Relaxed structures: P42/nmc HfO2(100) on F-43m InAs(110)

3 cells of HfO2(100) on 2 of InAs(110), with [011] along [001]; the film is strained by −1.4% and −3.5% in the plane and +1.7% along its normal. The learned potential PET-MAD placed the film on the substrate, for up to three pairs of terminations. DFT then relaxed up to 6 Å on each side of the interface, with the rest of the substrate held and the rest of the film rigid, and the same atoms of each slab alone.

The interface (22 As, 33 Hf, 22 In and 66 O atoms), relaxed in r2SCAN+rVV10:
143
Lattice="0 6.0877 0 -8.6093 0 0 0 0 56" pbc="T T F"
As -6.452 1.722 6.571
As -2.147 1.722 6.571
In -8.607 0.433 7.304
In -4.302 0.433 7.304
In -6.447 3.034 8.883
In -2.143 3.034 8.883
As -8.6 4.554 9.005
As -4.296 4.554 9.005
As -6.453 1.553 11.098
As -2.148 1.553 11.098
In -8.606 0.021 11.157
In -4.301 0.021 11.157
In -6.457 3.044 13.275
In -2.152 3.044 13.275
As -4.305 4.566 13.275
As 0 4.566 13.275
In -4.305 0 15.427
In 0 0 15.427
As -6.457 1.522 15.427
As -2.152 1.522 15.427
In -6.457 3.044 17.579
In -2.152 3.044 17.579
As -4.305 4.566 17.579
As 0 4.566 17.579
In -4.305 0 19.732
In 0 0 19.732
As -6.457 1.522 19.732
As -2.152 1.522 19.732
In -6.457 3.044 21.884
In -2.152 3.044 21.884
As -4.305 4.566 21.884
As 0 4.566 21.884
In -4.332 0.04 23.991
In -8.574 0.065 23.953
As -2.155 1.54 24.064
As -6.447 1.608 24.126
As -4.308 4.538 26.121
As -8.607 4.613 26.052
In -2.108 3.092 26.231
In -6.494 3.085 26.4
In -4.254 0.376 27.831
In -0.061 0.211 28.05
As -2.176 1.761 28.491
As -6.477 1.545 28.629
O -8.602 4.739 29.339
O -3.47 0.443 31.127
O -4.803 2.643 31.145
Hf -5.463 0.634 31.236
O -0.507 2.28 31.233
O -2.094 4.344 31.245
Hf -0.029 4.289 31.151
Hf -2.756 2.458 31.336
O -6.532 4.917 31.279
O -6.497 1.565 32.694
Hf -5.7 3.683 32.745
O -0.543 5.723 32.662
Hf -2.71 5.498 32.882
O -4.892 5.721 32.995
Hf -8.539 1.541 33.077
O -2.147 1.555 33.071
O -7.827 3.585 33.092
O -3.602 3.602 33.107
O -1.84 4.411 34.687
O -7.653 0.343 34.762
O -3.33 0.274 34.845
Hf -5.543 0.409 34.845
O -4.835 2.294 34.844
Hf -2.796 2.489 34.831
O -6.157 4.373 34.797
Hf -8.408 4.504 34.838
O -0.512 2.333 34.865
Hf -8.466 1.468 36.632
O -6.412 1.606 36.631
O -2.117 1.623 36.632
Hf -5.596 3.497 36.632
O -3.542 3.636 36.631
O -7.857 3.653 36.632
Hf -2.727 5.527 36.632
O -4.987 5.682 36.632
O -0.672 5.665 36.631
O -7.639 0.306 38.443
O -3.321 0.292 38.443
Hf -5.586 0.443 38.443
O -4.769 2.336 38.443
O -0.451 2.321 38.443
Hf -2.716 2.473 38.443
O -6.191 4.351 38.443
O -1.9 4.365 38.443
Hf -8.456 4.502 38.443
Hf -8.466 1.468 40.255
O -6.412 1.606 40.254
O -2.117 1.623 40.255
Hf -5.596 3.497 40.255
O -3.542 3.636 40.254
O -7.857 3.653 40.255
Hf -2.727 5.527 40.255
O -4.987 5.682 40.255
O -0.672 5.665 40.254
O -7.639 0.306 42.066
O -3.321 0.292 42.066
Hf -5.586 0.443 42.066
O -4.769 2.336 42.066
O -0.451 2.321 42.066
Hf -2.716 2.473 42.066
O -6.191 4.351 42.066
O -1.9 4.365 42.066
Hf -8.456 4.502 42.066
Hf -8.466 1.468 43.878
O -6.412 1.606 43.877
O -2.117 1.623 43.877
Hf -5.596 3.497 43.878
O -3.542 3.636 43.877
O -7.857 3.653 43.877
Hf -2.727 5.527 43.878
O -4.987 5.682 43.877
O -0.672 5.665 43.877
O -7.622 0.274 45.614
Hf -5.611 0.472 45.595
O -4.752 2.303 45.614
Hf -2.741 2.501 45.595
O -1.882 4.332 45.614
Hf -8.48 4.531 45.595
O -3.304 0.262 45.737
O -0.435 2.291 45.737
O -6.174 4.32 45.737
O -2.24 1.798 47.528
O -7.979 3.827 47.528
O -5.109 5.856 47.528
O -6.548 1.803 47.554
O -3.678 3.832 47.554
O -0.809 5.862 47.554
Hf -0.047 1.741 47.776
Hf -5.786 3.77 47.776
Hf -2.917 5.799 47.776
Hf -5.809 0.756 49.13
Hf -2.939 2.785 49.13
Hf -0.069 4.814 49.13
O -3.641 0.737 49.383
O -0.771 2.766 49.383
O -6.511 4.795 49.383
O -7.899 0.672 49.455
O -5.03 2.701 49.455
O -2.16 4.731 49.455

The strained slab of P42/nmc HfO2(100) alone (33 Hf and 66 O atoms), relaxed in r2SCAN+rVV10:
99
Lattice="0 6.0877 0 -8.6093 0 0 0 0 32" pbc="T T F"
O -7.896 0.684 6.816
O -5.026 2.714 6.816
O -2.156 4.743 6.816
O -3.636 0.748 6.876
O -0.766 2.777 6.876
O -6.505 4.806 6.876
Hf -5.802 0.767 7.131
Hf -2.932 2.796 7.131
Hf -0.062 4.826 7.131
Hf -0.038 1.748 8.484
Hf -5.778 3.777 8.484
Hf -2.908 5.807 8.484
O -6.538 1.808 8.712
O -2.229 1.803 8.725
O -7.969 3.832 8.725
O -3.668 3.837 8.712
O -5.099 5.861 8.725
O -0.798 5.866 8.712
O -3.3 0.274 10.522
O -0.43 2.303 10.522
O -6.17 4.332 10.522
O -7.615 0.286 10.639
O -4.745 2.316 10.639
O -1.876 4.345 10.639
Hf -5.602 0.484 10.653
Hf -2.733 2.513 10.653
Hf -8.472 4.542 10.653
Hf -8.458 1.479 12.379
O -6.404 1.617 12.379
O -2.109 1.634 12.379
Hf -5.589 3.508 12.379
O -3.534 3.646 12.379
O -7.849 3.663 12.379
Hf -2.719 5.537 12.379
O -4.979 5.692 12.379
O -0.664 5.675 12.379
O -7.632 0.317 14.19
O -3.313 0.303 14.19
Hf -5.578 0.454 14.191
O -4.762 2.346 14.19
O -0.443 2.332 14.19
Hf -2.708 2.483 14.191
O -6.183 4.361 14.19
O -1.892 4.375 14.19
Hf -8.448 4.512 14.191
Hf -8.458 1.479 16.002
O -6.404 1.617 16.002
O -2.109 1.634 16.002
Hf -5.589 3.508 16.002
O -3.534 3.646 16.002
O -7.849 3.663 16.002
Hf -2.719 5.537 16.002
O -4.979 5.692 16.002
O -0.664 5.675 16.002
O -7.632 0.317 17.813
O -3.313 0.303 17.813
Hf -5.578 0.454 17.814
O -4.762 2.346 17.813
O -0.443 2.332 17.813
Hf -2.708 2.483 17.814
O -6.183 4.361 17.813
O -1.892 4.375 17.813
Hf -8.448 4.512 17.814
Hf -8.458 1.479 19.625
O -6.404 1.617 19.625
O -2.109 1.634 19.625
Hf -5.589 3.508 19.625
O -3.534 3.646 19.625
O -7.849 3.663 19.625
Hf -2.719 5.537 19.625
O -4.979 5.692 19.625
O -0.664 5.675 19.625
Hf -5.603 0.482 21.343
Hf -2.733 2.512 21.343
Hf -8.473 4.541 21.343
O -7.614 0.284 21.361
O -4.744 2.313 21.361
O -1.874 4.342 21.361
O -3.297 0.272 21.484
O -0.427 2.301 21.484
O -6.167 4.33 21.484
O -6.54 1.814 23.302
O -2.232 1.808 23.275
O -7.971 3.838 23.275
O -3.671 3.843 23.302
O -5.102 5.867 23.275
O -0.801 5.872 23.302
Hf -0.039 1.751 23.523
Hf -5.779 3.78 23.523
Hf -2.909 5.809 23.523
Hf -5.801 0.766 24.877
Hf -2.931 2.796 24.877
Hf -0.061 4.825 24.877
O -3.634 0.747 25.13
O -0.764 2.777 25.13
O -6.503 4.806 25.13
O -7.892 0.683 25.203
O -5.022 2.712 25.203
O -2.152 4.741 25.203
